Relaxed point defects in Cu2ZnGeTeS3 (P1)

Each is one defect in a periodic cell, named by the atoms that it adds and removes. Nearby atoms may have rearranged, and its site needn't be the most stable one. Unless it was free, the lattice is the bulk crystal's, which may come from another functional.

Zn in place of one S atom (Cu12Ge6S17Te6Zn7, charge -4), loosely relaxed in r2SCAN:
48
Lattice="2.7593 8.2246 5.3934 -2.809 -8.2763 5.4979 10.964 0.0575 -0.0506" pbc="T T T"
Te 6.785 1.681 1.247
S 4.212 -1.326 1.308
S 9.453 -1.271 1.319
Te 1.455 1.461 1.288
Cu -0.401 -2.702 2.794
Zn 2.948 0.005 2.771
Zn 8.11 0.012 2.773
Cu 10.985 2.858 2.923
Cu 5.3 3.033 2.955
Cu 5.041 -2.571 3.108
S 1.022 -1.117 3.766
S -1.436 -4.267 4.04
S 1.507 4.205 3.987
S 3.642 -4.139 4.072
S 4.239 1.359 4.105
S 9.574 1.45 4.058
S 6.781 -1.353 4.161
S 6.909 4.134 4.183
Cu 2.676 -2.245 4.527
Ge 5.883 -5.196 5.082
Cu 2.616 2.598 5.182
Ge 0.248 -5.352 5.265
Cu 8.119 -2.874 5.335
Ge 10.912 0.106 5.344
Ge 10.993 5.498 5.344
Cu 8.185 2.675 5.367
Ge 5.643 5.567 5.441
Cu 2.766 7.931 5.428
Ge 5.523 0.01 5.654
Zn 2.131 -4.106 6.328
S 1.393 1.296 6.628
Te 3.668 -1.795 6.765
Te 9.811 -1.635 6.832
S 7.049 1.362 6.846
Te 3.982 4.115 6.765
S 7.012 -4.101 6.98
Te 9.404 4.137 7.026
Zn 5.485 2.484 8.114
Cu 2.474 -0.063 8.176
Cu 8.209 -0.092 8.221
Zn 11.02 2.444 8.18
Zn 0.71 -3.426 8.335
Zn 5.56 -2.914 8.258
S 3.965 1.177 9.324
S 6.792 -1.37 9.508
S 9.772 1.023 9.456
S 1.429 -1.498 9.663
Cu 5.369 -0.057 10.714

Zn in place of one S atom (Cu12Ge6S17Te6Zn7, charge +1, atomic moments summing to 0.8 μB), relaxed in r2SCAN:
48
Lattice="2.7593 8.2246 5.3934 -2.809 -8.2763 5.4979 10.964 0.0575 -0.0506" pbc="T T T"
S 9.536 -1.273 1.249
S 4.163 -1.329 1.336
Te 1.421 1.54 1.294
Te 6.639 1.523 1.363
Zn 2.81 -0.046 2.74
Cu -0.274 -2.6 2.788
Zn 8.249 -0.053 2.776
Cu 10.837 2.911 2.78
Cu 5.311 -2.6 2.852
Cu 5.432 2.888 3.145
S -1.379 -4.161 4.023
S 4.134 -4.218 4.003
S 1.244 -1.341 3.986
S 9.63 1.377 4.022
S 12.271 4.193 4.03
S 6.796 -1.369 4.075
S 4.122 1.348 4.13
S 6.902 4.217 4.139
Cu 2.799 -2.68 4.907
Ge 0.21 -5.337 5.253
Cu 8.129 -2.871 5.266
Cu 2.575 2.625 5.313
Cu 8.095 2.595 5.284
Ge 11.016 5.6 5.331
Ge 5.51 -5.417 5.412
Ge 0.028 0.023 5.402
Ge 5.523 0.002 5.382
Ge 5.603 5.607 5.44
S 6.846 -4.137 6.715
S 6.895 1.245 6.697
S 1.345 1.307 6.724
Zn 1.731 -4.062 6.776
Te 3.927 -1.475 6.825
Te 9.613 -1.493 6.848
Te 4.033 4.123 6.81
Te 9.504 4.127 6.776
Zn 5.564 2.497 8.13
Zn 5.595 -2.892 8.242
Cu 2.488 0.043 8.245
Zn 11.04 2.606 8.2
Cu 8.107 0.052 8.259
Zn 0.247 -3 8.477
S 4.024 1.264 9.362
S 6.833 -1.385 9.523
S 9.498 1.379 9.507
S 1.406 -1.366 9.661
Cu 5.293 -0.127 10.699
Cu 10.836 -0.056 10.765

Zn in place of one Te atom (Cu12Ge6S18Te5Zn7, charge +2), relaxed in r2SCAN:
48
Lattice="2.7593 8.2246 5.3934 -2.809 -8.2763 5.4979 10.964 0.0575 -0.0506" pbc="T T T"
Zn 0.917 1.493 1.229
S 9.607 -1.39 1.301
S 4.086 -1.306 1.276
Te 6.788 1.409 1.395
Cu 5.268 -2.531 2.829
Zn 8.297 -0.143 2.792
Cu 5.331 2.93 2.833
Cu -0.16 -2.663 2.862
Cu 10.676 2.945 2.894
Zn 2.969 -0.307 2.998
S 9.674 1.315 4.041
S 12.307 4.134 3.993
S -1.332 -4.172 4.125
S 4.153 -4.135 4.114
S 1.285 -1.393 4.092
S 6.772 -1.368 4.089
S 4.157 1.342 4.077
S 6.817 4.152 4.061
Cu 8.112 -2.877 5.248
Cu 8.122 2.593 5.242
Cu 2.581 -2.919 5.339
Cu 2.611 2.583 5.271
Ge 11.035 5.547 5.323
Ge 5.501 -5.427 5.439
Ge 5.555 0.044 5.432
Ge 5.551 5.549 5.383
Ge -0.059 -5.511 5.505
Ge 0.09 0.018 5.466
S 6.911 -4.176 6.726
S 1.317 -4.192 6.78
Te 9.49 -1.369 6.811
S 1.407 1.315 6.759
S 6.903 1.33 6.752
Te 4.04 4.061 6.817
Te 9.474 4.146 6.78
Te 4.019 -1.426 6.864
Zn 11.086 2.671 8.17
Zn 0.088 -2.909 8.287
Zn 5.602 -2.918 8.279
Cu 2.595 0.103 8.321
Cu 8.121 0.132 8.329
Zn 5.6 2.588 8.26
S 6.877 -1.4 9.537
S 9.596 1.419 9.542
S 1.37 -1.386 9.601
S 4.012 1.384 9.562
Cu 10.665 -0.22 10.661
Cu 5.346 -0.118 10.717

Zn in place of one Te atom (Cu12Ge6S18Te5Zn7, charge -2), loosely relaxed in r2SCAN:
48
Lattice="2.7593 8.2246 5.3934 -2.809 -8.2763 5.4979 10.964 0.0575 -0.0506" pbc="T T T"
Cu 0.052 0.011 0.095
S 4.065 -1.374 1.318
S 9.665 -1.167 1.403
Te 6.777 1.425 1.372
Zn 1.358 1.628 1.649
Zn 2.537 -0.178 2.643
Cu 5.375 -2.603 2.763
Zn 8.291 -0.109 2.823
Cu 5.332 2.922 2.837
Cu -0.127 -2.564 2.852
Cu 10.473 2.918 2.923
S 1.652 3.354 3.383
S 4.195 -4.164 4.011
S 4.214 1.221 3.964
S 6.819 4.204 4.022
S -1.338 -4.066 4.055
S 6.807 -1.397 4.101
S 1.325 -1.436 4.169
S 9.572 1.315 4.16
Ge 11.425 5.757 5.052
Cu 2.651 2.399 5.192
Cu 2.738 -2.904 5.256
Cu 8.135 -2.859 5.312
Cu 8.134 2.763 5.31
Ge 5.516 -5.442 5.394
Ge 5.582 0.067 5.367
Ge 5.546 5.565 5.351
Ge -0.103 -5.418 5.514
Ge 0.074 -0.01 5.463
Te 9.684 4.31 6.616
S 6.834 -4.15 6.739
S 1.48 -4.128 6.667
S 6.89 1.416 6.702
Te 3.945 4.078 6.719
Te 4.033 -1.357 6.824
S 1.385 1.306 6.76
Te 9.495 -1.369 6.903
Zn 11.051 2.78 8.127
Zn 0.108 -3.08 8.218
Zn 5.509 2.6 8.2
Zn 5.619 -2.768 8.301
Cu 2.552 0.087 8.348
Cu 8.086 0.236 8.307
S 6.794 -1.223 9.546
S 3.995 1.427 9.526
S 1.318 -1.425 9.595
S 9.676 1.439 9.562
Cu 5.225 -0.103 10.759

Zn in place of one Te atom (Cu12Ge6S18Te5Zn7, charge -4), loosely relaxed in r2SCAN:
48
Lattice="2.7593 8.2246 5.3934 -2.809 -8.2763 5.4979 10.964 0.0575 -0.0506" pbc="T T T"
Te 6.934 1.564 1.211
S 4.05 -1.21 1.257
S 9.858 -1.055 1.81
Zn 0.575 0.693 1.79
Cu 5.262 -2.531 2.711
Zn 2.653 0 2.777
Cu 5.441 2.868 2.816
Zn 8.214 0.083 2.853
Cu 10.721 2.77 2.974
Cu -0.051 -2.665 3.135
S 3.819 -3.895 3.837
S 1.5 3.781 3.866
S 4.207 1.31 4.011
S -1.364 -4.205 4.147
S 6.766 -1.362 4.065
S 6.842 4.178 4.086
S 1.39 -1.346 4.307
S 9.558 1.426 4.287
Ge 5.755 -5.165 5.04
Ge 11.469 5.84 5.006
Cu 13.347 7.666 5.111
Cu 2.673 2.443 5.249
Cu 8.039 -2.925 5.269
Cu 2.502 -2.996 5.385
Ge 5.533 0.034 5.398
Ge 5.574 5.576 5.387
Ge 0.056 0.024 5.521
Cu 8.139 2.836 5.468
Ge -0.258 -5.733 5.635
S 6.818 1.43 6.724
Te 3.891 4.166 6.727
Te 9.769 4.383 6.714
S 1.339 -4.298 6.766
Te 4.031 -1.481 6.833
Te 9.474 -1.436 6.809
S 1.436 1.306 6.774
S 7.026 -4.174 6.949
Zn 0.1 -3.079 8.224
Cu 8.012 0.166 8.199
Zn 11.049 2.641 8.185
Zn 5.42 2.681 8.189
Zn 5.676 -2.901 8.294
Cu 2.611 0.041 8.312
S 9.776 1.103 9.404
S 1.373 -1.483 9.533
S 6.749 -1.278 9.48
S 4.003 1.403 9.495
Cu 5.32 -0.028 10.739

Zn in place of one Te atom (Cu12Ge6S18Te5Zn7, charge +1, atomic moments summing to 0.8 μB), relaxed in r2SCAN:
48
Lattice="2.7593 8.2246 5.3934 -2.809 -8.2763 5.4979 10.964 0.0575 -0.0506" pbc="T T T"
S 9.603 -1.389 1.29
S 4.079 -1.297 1.311
Zn 1.105 1.291 1.429
Te 6.787 1.414 1.386
Cu 5.273 -2.544 2.833
Zn 8.304 -0.136 2.788
Cu 5.326 2.921 2.839
Cu -0.166 -2.642 2.88
Zn 2.77 -0.158 2.863
Cu 10.726 2.907 2.901
S 4.125 1.345 4.043
S 12.322 4.141 3.994
S -1.348 -4.158 4.112
S 4.165 -4.147 4.113
S 1.292 -1.414 4.125
S 6.77 -1.36 4.085
S 9.651 1.32 4.06
S 6.817 4.171 4.05
Cu 8.102 2.613 5.249
Cu 2.586 -2.947 5.338
Cu 8.098 -2.872 5.251
Cu 2.624 2.587 5.284
Ge 11.038 5.548 5.317
Ge 5.522 -5.436 5.442
Ge 5.526 0.06 5.398
Ge 5.568 5.569 5.387
Ge -0.093 -5.54 5.518
Ge 0.083 0.016 5.458
S 6.935 -4.201 6.742
S 6.874 1.339 6.726
S 1.32 -4.19 6.78
Te 4.016 -1.431 6.847
Te 9.481 -1.367 6.819
S 1.402 1.314 6.757
Te 4.047 4.094 6.814
Te 9.475 4.149 6.773
Zn 11.089 2.674 8.177
Zn 0.105 -2.905 8.276
Zn 5.615 -2.918 8.258
Cu 2.61 0.105 8.312
Cu 8.098 0.154 8.309
Zn 5.59 2.588 8.257
S 6.874 -1.399 9.534
S 4.037 1.386 9.544
S 9.597 1.408 9.541
S 1.382 -1.376 9.599
Cu 10.696 -0.208 10.677
Cu 5.333 -0.133 10.719

Zn in place of one Te atom (Cu12Ge6S18Te5Zn7, charge -1, atomic moments summing to 0.7 μB), loosely relaxed in r2SCAN:
48
Lattice="2.7593 8.2246 5.3934 -2.809 -8.2763 5.4979 10.964 0.0575 -0.0506" pbc="T T T"
Cu 10.94 0.062 -0.027
S 4.063 -1.35 1.303
S 9.719 -1.164 1.426
Te 6.783 1.422 1.359
Zn 1.376 1.65 1.7
Cu 5.365 -2.586 2.76
Zn 2.737 -0.14 2.782
Zn 8.298 -0.108 2.811
Cu 5.344 2.944 2.794
Cu -0.133 -2.588 2.9
Cu 10.446 2.916 2.908
S 1.605 3.36 3.454
S 4.178 -4.152 4.008
S 4.251 1.27 4.005
S 6.812 4.21 4.024
S -1.34 -4.104 4.083
S 1.33 -1.384 4.131
S 6.811 -1.398 4.087
S 9.567 1.319 4.158
Ge 11.414 5.74 5.058
Cu 2.694 -2.9 5.248
Cu 2.659 2.403 5.227
Cu 8.127 -2.866 5.304
Cu 8.132 2.769 5.3
Ge 5.5 -5.43 5.384
Ge 5.608 0.051 5.383
Ge 5.532 5.569 5.351
Ge -0.088 -5.485 5.472
Ge 0.065 0.006 5.468
S 1.425 -4.153 6.645
Te 9.684 4.317 6.625
S 6.829 -4.152 6.725
S 6.897 1.414 6.703
Te 3.951 4.082 6.735
Te 4.028 -1.37 6.811
S 1.382 1.302 6.764
Te 9.495 -1.374 6.888
Zn 11.047 2.767 8.116
Zn 0.08 -3.089 8.226
Zn 5.52 2.599 8.193
Zn 5.615 -2.776 8.3
Cu 2.549 0.075 8.327
Cu 8.08 0.221 8.295
S 6.81 -1.241 9.54
S 3.998 1.402 9.509
S 9.645 1.45 9.533
S 1.316 -1.417 9.586
Cu 5.238 -0.101 10.743

Zn in place of one Cu atom (Cu11Ge6S18Te6Zn7, charge +1), loosely relaxed in r2SCAN:
48
Lattice="2.7593 8.2246 5.3934 -2.809 -8.2763 5.4979 10.964 0.0575 -0.0506" pbc="T T T"
S 4.138 -1.379 1.28
S 9.63 -1.349 1.255
Te 6.841 1.336 1.304
Te 1.296 1.386 1.382
Cu 5.307 -2.589 2.845
Zn 2.84 -0.14 2.774
Zn 8.388 -0.131 2.812
Zn 5.396 2.869 2.768
Cu 10.816 2.939 2.796
Cu -0.171 -2.613 2.878
S 9.664 1.387 4.042
S 12.296 4.184 4.011
S -1.334 -4.167 4.123
S 4.127 -4.128 4.089
S 1.318 -1.364 4.088
S 6.796 -1.342 4.053
S 4.157 1.346 4.082
S 6.85 4.172 4.057
Cu 2.612 -2.877 5.3
Cu 8.093 -2.856 5.267
Cu 2.621 2.624 5.279
Cu 8.143 2.625 5.259
Ge 11.059 5.593 5.333
Ge 0.028 -5.468 5.418
Ge 5.542 -5.382 5.38
Ge 0.076 0.044 5.413
Ge 5.584 0.057 5.399
Ge 5.544 5.584 5.375
S 6.851 -4.124 6.727
S 1.397 1.332 6.729
S 6.888 1.364 6.702
S 1.331 -4.124 6.759
Te 4.01 -1.371 6.826
Te 9.486 -1.339 6.792
Te 4.031 4.112 6.81
Te 9.521 4.148 6.781
Zn 5.588 -2.861 8.225
Zn 5.597 2.604 8.207
Zn 11.078 2.635 8.188
Zn 0.031 -2.872 8.298
Cu 2.569 0.121 8.287
Cu 8.056 0.149 8.268
S 1.39 -1.416 9.53
S 6.876 -1.395 9.513
S 4.049 1.371 9.499
S 9.525 1.404 9.484
Cu 5.304 -0.173 10.689
Cu 10.821 -0.12 10.694

Zn in place of one Ge atom (Cu12Ge5S18Te6Zn7, charge -2), loosely relaxed in r2SCAN:
48
Lattice="2.7593 8.2246 5.3934 -2.809 -8.2763 5.4979 10.964 0.0575 -0.0506" pbc="T T T"
S 9.627 -1.347 1.267
Te 6.798 1.389 1.322
S 4.181 -1.357 1.357
Te 1.306 1.365 1.395
Zn 2.93 -0.139 2.782
Zn 8.342 -0.094 2.766
Cu 5.372 2.889 2.811
Cu 10.826 2.928 2.791
Cu -0.146 -2.65 2.866
Cu 5.324 -2.59 2.877
S 9.657 1.375 4.046
S 6.872 4.108 4.015
S 12.307 4.198 3.995
S -1.353 -4.172 4.132
S 4.142 -4.137 4.099
S 1.321 -1.363 4.073
S 6.815 -1.323 4.076
S 4.176 1.378 4.086
Cu 8.109 2.615 5.24
Cu 2.607 -2.879 5.311
Cu 8.083 -2.86 5.273
Cu 2.649 2.649 5.291
Zn 5.633 5.617 5.31
Ge 11.066 5.591 5.331
Ge 0.038 -5.464 5.438
Ge 5.514 -5.416 5.407
Ge 0.084 0.031 5.402
Ge 5.55 0.083 5.394
S 6.847 -4.132 6.719
S 1.387 1.351 6.697
S 6.872 1.357 6.731
S 1.358 -4.169 6.761
Te 4.017 -1.371 6.847
Te 9.487 -1.356 6.781
Te 4.056 4.135 6.778
Te 9.517 4.14 6.782
Zn 5.515 2.643 8.192
Zn 11.085 2.634 8.181
Zn 5.535 -2.958 8.28
Zn 0.118 -2.855 8.294
Cu 2.531 0.135 8.282
Cu 8.052 0.124 8.269
S 1.347 -1.38 9.505
S 6.867 -1.419 9.51
S 4.04 1.345 9.521
S 9.523 1.411 9.473
Cu 5.321 -0.191 10.741
Cu 10.806 -0.123 10.672

Ge in place of one S atom (Cu12Ge7S17Te6Zn6, charge -2), loosely relaxed in r2SCAN:
48
Lattice="2.7593 8.2246 5.3934 -2.809 -8.2763 5.4979 10.964 0.0575 -0.0506" pbc="T T T"
S 9.728 -1.362 1.122
S 4.218 -1.409 1.363
Te 1.313 1.376 1.396
Te 6.829 1.402 1.357
Zn 8.449 -0.169 2.667
Cu 10.731 2.924 2.732
Cu -0.118 -2.64 2.821
Zn 2.919 -0.131 2.8
Cu 5.415 -2.617 2.886
Cu 5.361 2.842 2.872
S 12.224 4.158 3.936
S 6.969 -1.352 3.951
S 9.661 1.34 4.004
S -1.311 -4.156 4.126
S 4.109 -4.023 4.132
S 1.329 -1.373 4.072
S 4.176 1.308 4.1
S 6.888 4.003 4.147
Cu 2.686 2.694 5.161
Cu 8.094 -2.853 5.263
Cu 8.149 2.476 5.316
Ge 5.645 5.628 5.283
Ge 11.063 5.574 5.297
Ge 0.057 -5.476 5.432
Ge 5.475 -5.345 5.407
Cu 2.56 -2.863 5.391
Ge 0.071 0.028 5.392
Ge 5.501 -0.178 5.473
S 1.347 1.481 6.594
S 6.78 -4.047 6.737
S 1.336 -4.244 6.772
Te 9.513 -1.364 6.806
S 6.855 1.3 6.775
Te 4.104 4.117 6.755
Te 9.535 4.11 6.754
Te 3.625 -1.375 7.196
Zn 5.646 2.656 8.2
Zn 11.096 2.653 8.221
Zn 0.115 -3.001 8.315
Zn 5.413 -2.907 8.315
Cu 8.063 0.108 8.294
Cu 2.432 0.535 8.303
Ge 1.426 -1.347 9.336
S 6.848 -1.423 9.513
S 4.118 1.407 9.52
S 9.489 1.48 9.487
Cu 10.855 -0.002 10.605
Cu 5.338 -0.167 10.754

Ge in place of one Te atom (Cu12Ge7S18Te5Zn6, charge -2), loosely relaxed in r2SCAN:
48
Lattice="2.7593 8.2246 5.3934 -2.809 -8.2763 5.4979 10.964 0.0575 -0.0506" pbc="T T T"
S 4.112 -1.394 1.316
S 9.654 -1.211 1.41
Te 6.776 1.409 1.359
Ge 1.374 1.481 1.527
Cu 10.528 2.705 2.59
Zn 2.83 0.037 2.687
Cu 5.375 -2.617 2.797
Zn 8.304 -0.103 2.829
Cu 5.386 2.957 2.82
Cu -0.116 -2.582 2.91
S 1.583 3.325 3.36
S 4.128 -4.137 4.015
S -1.289 -4.127 4.148
S 6.808 -1.384 4.111
S 1.372 -1.319 4.087
S 4.314 1.306 4.063
S 9.579 1.358 4.131
S 6.826 4.214 4.063
Ge 11.428 5.66 5.092
Cu 2.675 -2.831 5.232
Cu 2.633 2.439 5.18
Cu 8.139 -2.872 5.318
Cu 8.139 2.742 5.328
Ge 5.474 -5.407 5.369
Ge 0.081 0.015 5.427
Ge 5.611 0.063 5.425
Ge 5.535 5.589 5.377
Cu 8.035 -8.126 5.505
Ge -0.015 -5.471 5.584
S 1.476 -4.102 6.688
S 6.755 -4.103 6.71
S 6.885 1.42 6.74
Te 3.931 4.086 6.726
Te 9.685 4.276 6.662
Te 3.999 -1.335 6.843
S 1.379 1.324 6.754
Te 9.51 -1.361 6.878
Zn 0.072 -3.084 8.249
Zn 5.476 2.602 8.208
Zn 11.071 2.762 8.179
Zn 5.573 -2.775 8.305
Cu 8.042 0.189 8.286
Cu 2.496 0.098 8.366
S 6.841 -1.298 9.54
S 9.561 1.462 9.487
S 1.276 -1.399 9.638
S 3.99 1.384 9.554
Cu 5.278 -0.151 10.744

Ge in place of one Te atom (Cu12Ge7S18Te5Zn6, charge -1, atomic moments summing to 0.7 μB), loosely relaxed in r2SCAN:
48
Lattice="2.7593 8.2246 5.3934 -2.809 -8.2763 5.4979 10.964 0.0575 -0.0506" pbc="T T T"
Cu 10.843 0.115 0.009
S 4.081 -1.357 1.31
S 9.657 -1.232 1.409
Te 6.777 1.42 1.361
Ge 1.395 1.52 1.558
Cu 10.508 2.76 2.672
Cu 5.367 -2.593 2.77
Zn 2.813 -0.059 2.787
Zn 8.297 -0.114 2.812
Cu 5.396 2.962 2.825
Cu -0.113 -2.59 2.913
S 1.633 3.281 3.322
S 4.138 -4.133 4.001
S 4.301 1.299 4.044
S -1.308 -4.125 4.148
S 6.806 -1.39 4.099
S 1.347 -1.334 4.109
S 9.57 1.338 4.13
S 6.825 4.228 4.065
Ge 11.409 5.664 5.077
Cu 2.687 -2.842 5.233
Cu 2.629 2.419 5.188
Cu 8.126 -2.859 5.312
Cu 8.137 2.749 5.318
Ge 5.465 -5.403 5.373
Ge 5.614 0.052 5.413
Ge 5.519 5.586 5.372
Ge -0.001 -5.448 5.537
Ge 0.064 0.023 5.454
S 1.478 -4.114 6.675
S 6.772 -4.115 6.707
S 6.897 1.412 6.726
Te 3.926 4.08 6.721
Te 9.677 4.288 6.657
Te 4.006 -1.342 6.839
S 1.368 1.331 6.76
Te 9.5 -1.365 6.884
Zn 0.083 -3.07 8.225
Zn 5.49 2.598 8.194
Zn 11.059 2.771 8.171
Zn 5.589 -2.771 8.307
Cu 8.07 0.211 8.302
Cu 2.502 0.099 8.355
S 6.841 -1.278 9.544
S 3.992 1.385 9.542
S 9.596 1.467 9.523
S 1.28 -1.4 9.621
Cu 5.276 -0.136 10.747

Ge in place of one Cu atom (Cu11Ge7S18Te6Zn6, charge +3), loosely relaxed in r2SCAN:
48
Lattice="2.7593 8.2246 5.3934 -2.809 -8.2763 5.4979 10.964 0.0575 -0.0506" pbc="T T T"
S 9.613 -1.323 1.245
S 4.13 -1.402 1.278
Te 6.905 1.266 1.253
Te 1.272 1.394 1.392
Zn 2.795 -0.172 2.738
Ge 5.446 2.835 2.725
Cu 5.302 -2.595 2.841
Cu 10.814 2.95 2.81
Cu -0.201 -2.579 2.884
Zn 8.442 -0.198 2.908
S 9.688 1.377 4.047
S 6.847 4.12 4.035
S 12.274 4.199 4.025
S -1.33 -4.16 4.118
S 4.11 -4.113 4.091
S 1.326 -1.382 4.116
S 6.791 -1.368 4.053
S 4.168 1.41 4.064
Cu 8.16 2.633 5.227
Ge 5.575 -5.323 5.331
Cu 2.604 -2.896 5.333
Cu 8.096 -2.869 5.258
Cu 2.619 2.639 5.272
Ge 11.041 5.6 5.345
Ge -0.003 -5.536 5.369
Ge 0.091 0.044 5.433
Ge 5.661 0.043 5.432
Ge 5.448 5.612 5.425
S 6.869 -4.131 6.728
S 1.41 1.342 6.725
S 6.926 1.38 6.708
S 1.354 -4.131 6.823
Te 9.497 -1.363 6.789
Te 3.999 -1.325 6.808
Te 3.991 4.106 6.844
Te 9.498 4.149 6.769
Zn 5.615 -2.824 8.162
Zn 5.611 2.609 8.196
Zn 11.074 2.64 8.171
Cu 2.566 0.135 8.291
Cu 8.064 0.128 8.258
Zn 0.008 -2.837 8.375
S 1.383 -1.377 9.543
S 6.86 -1.387 9.514
S 4.073 1.359 9.479
S 9.505 1.407 9.471
Cu 5.271 -0.189 10.682
Cu 10.8 -0.089 10.688

Ge in place of one Cu atom (Cu11Ge7S18Te6Zn6, charge +1), loosely relaxed in r2SCAN:
48
Lattice="2.7593 8.2246 5.3934 -2.809 -8.2763 5.4979 10.964 0.0575 -0.0506" pbc="T T T"
S 9.671 -1.344 1.259
Te 6.724 1.325 1.272
S 4.097 -1.448 1.374
Te 1.336 1.403 1.359
Zn 8.336 -0.16 2.766
Zn 2.844 -0.077 2.848
Cu 5.341 2.876 2.792
Cu 10.853 2.889 2.816
Cu -0.16 -2.597 2.901
Cu 5.371 -2.604 2.888
S 9.617 1.367 4.021
S 6.821 4.127 4.029
S 4.152 -4.099 4.127
S 9.518 -3.994 4.077
S 1.332 -1.348 4.105
S 6.796 -1.325 4.101
S 4.206 1.35 4.091
S 1.449 4.011 4.06
Cu 8.115 2.621 5.247
Cu 2.635 -2.827 5.34
Cu 8.005 -2.846 5.347
Cu 2.692 2.541 5.309
Ge 5.539 5.534 5.333
Ge 5.524 -5.441 5.369
Ge 0.05 0.044 5.397
Ge 5.569 0.085 5.42
Ge 11.229 5.457 5.363
Ge -0.062 -5.267 5.465
S 1.36 1.331 6.723
S 6.889 1.375 6.747
S 6.819 -4.212 6.752
S 1.38 -4.115 6.771
Te 9.503 -1.355 6.802
Te 4.023 4.132 6.8
Te 9.535 4.141 6.758
Te 4.04 -1.344 6.903
Zn 5.576 -2.951 8.245
Zn 5.639 2.713 8.181
Zn 11.068 2.651 8.197
Zn 0.091 -2.906 8.29
Cu 2.531 0.159 8.304
Cu 8.074 0.152 8.257
S 7.157 -1.625 9.418
S 3.845 1.697 9.39
S 1.401 -1.407 9.539
S 9.54 1.383 9.481
Ge 5.202 -0.277 10.374
Cu 10.842 -0.108 10.695

Ge in place of one Zn atom (Cu12Ge7S18Te6Zn5, charge +2), loosely relaxed in r2SCAN:
48
Lattice="2.7593 8.2246 5.3934 -2.809 -8.2763 5.4979 10.964 0.0575 -0.0506" pbc="T T T"
S 4.155 -1.381 1.272
S 9.627 -1.316 1.274
Te 6.77 1.418 1.349
Te 1.321 1.34 1.373
Zn 2.895 -0.143 2.806
Zn 8.335 -0.059 2.78
Cu 5.35 2.899 2.836
Cu 10.873 2.927 2.779
Cu -0.171 -2.608 2.867
Cu 5.307 -2.589 2.874
S 9.677 1.406 4.047
S 6.835 4.143 4.029
S 12.339 4.208 3.997
S -1.336 -4.152 4.117
S 4.13 -4.136 4.105
S 1.324 -1.377 4.08
S 6.813 -1.332 4.071
S 4.186 1.345 4.071
Cu 8.127 2.641 5.247
Cu 2.606 -2.894 5.316
Cu 8.082 -2.877 5.274
Cu 2.666 2.621 5.253
Ge 0.015 -5.48 5.391
Ge 5.519 -5.412 5.423
Ge 0.14 0.084 5.364
Ge 5.556 0.065 5.392
Ge 5.621 5.502 5.391
Ge 11.026 5.665 5.371
S 6.852 -4.136 6.742
S 1.412 1.358 6.719
S 6.897 1.354 6.697
S 1.378 -4.154 6.795
Te 4.022 -1.385 6.839
Te 9.461 -1.316 6.789
Te 4.031 4.112 6.816
Te 9.52 4.148 6.777
Ge 0.051 -2.881 8.232
Zn 5.57 -2.891 8.247
Zn 5.608 2.592 8.21
Zn 11.073 2.646 8.189
Cu 2.553 0.102 8.271
Cu 8.03 0.164 8.296
S 1.335 -1.424 9.521
S 6.864 -1.387 9.507
S 4.04 1.345 9.488
S 9.523 1.422 9.479
Cu 5.338 -0.147 10.713
Cu 10.796 -0.113 10.68

Cu in place of one Zn atom (Cu25Ge12S36Te12Zn11, charge -1), relaxed in r2SCAN:
96
Lattice="-8.291 -8.305 5.5232 -5.5029 5.4103 10.8902 -5.4035 5.5137 -10.8923" pbc="T T T"
S -6.74 4.118 -9.579
S -4.086 4.15 -6.806
Cu -8.29 2.585 -5.567
Ge -10.804 0.06 -5.411
S -9.544 1.361 -4.096
S -4.043 1.357 -4.134
S -9.491 6.806 -4.134
Te -12.375 -1.386 -3.985
Te -6.885 4.107 -4.043
Zn -10.832 -2.9 -2.575
Cu -8.387 0.145 -2.552
Zn -5.34 2.6 -2.617
Cu -8.333 5.591 -2.552
Cu -13.839 0.101 -2.504
Cu -10.759 2.521 -2.541
S -1.387 1.395 -1.362
S -9.512 4.031 -1.356
S -6.836 6.856 -1.357
S -15.008 -1.466 -1.276
S -9.528 -1.422 -1.299
S -12.332 1.349 -1.334
S -6.88 1.37 -1.323
Cu -11.083 -0.16 -0.101
Cu -5.581 -0.141 -0.119
Cu -11.011 5.29 -0.133
Cu -5.547 5.343 -0.14
Ge -13.625 -2.75 0.042
Ge -8.143 -2.712 0.007
Ge -13.57 2.703 -0.008
Ge -8.131 2.818 -0.034
S -6.816 -1.432 1.336
S -12.265 4.016 1.327
S -6.783 4.067 1.325
S -12.301 -1.459 1.367
Te -9.651 1.333 1.412
Te -4.167 1.356 1.409
Te -9.624 6.817 1.401
Te -9.675 -4.164 1.462
Te -15.137 1.296 1.457
Zn -8.098 -0.158 2.841
Zn -2.629 -0.158 2.836
Zn -13.549 5.251 2.838
Zn -8.07 5.318 2.819
Zn -8.113 -5.661 2.887
Cu -11.134 -2.669 2.927
Cu -5.655 -2.648 2.899
Zn -13.582 -0.198 2.875
Cu -16.59 2.789 2.922
Cu -11.098 2.814 2.892
Cu -5.621 2.847 2.876
Cu -11.078 8.309 2.868
S -9.639 -1.419 4.138
S -4.175 -1.396 4.118
S -6.792 1.306 4.121
S -15.102 4.033 4.135
S -9.616 4.069 4.113
S -4.131 4.099 4.087
S -12.249 6.753 4.106
S -12.308 -4.219 4.167
S -6.813 -4.192 4.157
S -17.76 1.245 4.174
S -12.27 1.276 4.15
Cu -8.326 2.553 5.328
Cu -2.848 2.577 5.305
Cu -8.299 8.051 5.304
Cu -8.326 -2.902 5.377
Cu -13.804 2.534 5.354
Ge -10.866 5.477 5.426
Ge -10.919 -5.499 5.484
Ge -16.369 -0.04 5.484
Ge -10.882 -0.012 5.459
Ge -5.438 -0.008 5.458
S -9.59 -4.213 6.804
S -15.047 1.248 6.811
S -9.559 1.268 6.792
Te -12.424 -1.46 6.906
Te -6.867 -1.496 6.936
Te -12.414 4.045 6.885
Te -6.915 4.057 6.859
Zn -10.86 -2.959 8.327
Cu -8.366 0.023 8.315
Zn -10.85 2.534 8.285
Zn -5.356 2.537 8.273
Cu -8.378 5.554 8.314
Cu -13.883 0.032 8.368
S -15.054 -1.509 9.619
S -9.561 -1.491 9.6
S -12.396 1.284 9.584
S -6.913 1.297 9.555
S -9.545 4.008 9.568
Cu -11.097 -0.233 10.796
Cu -5.589 5.304 10.754
Ge -13.669 -2.799 10.929
Ge -8.151 2.716 10.871
S -12.348 -1.508 12.254
Te -9.694 1.271 12.326
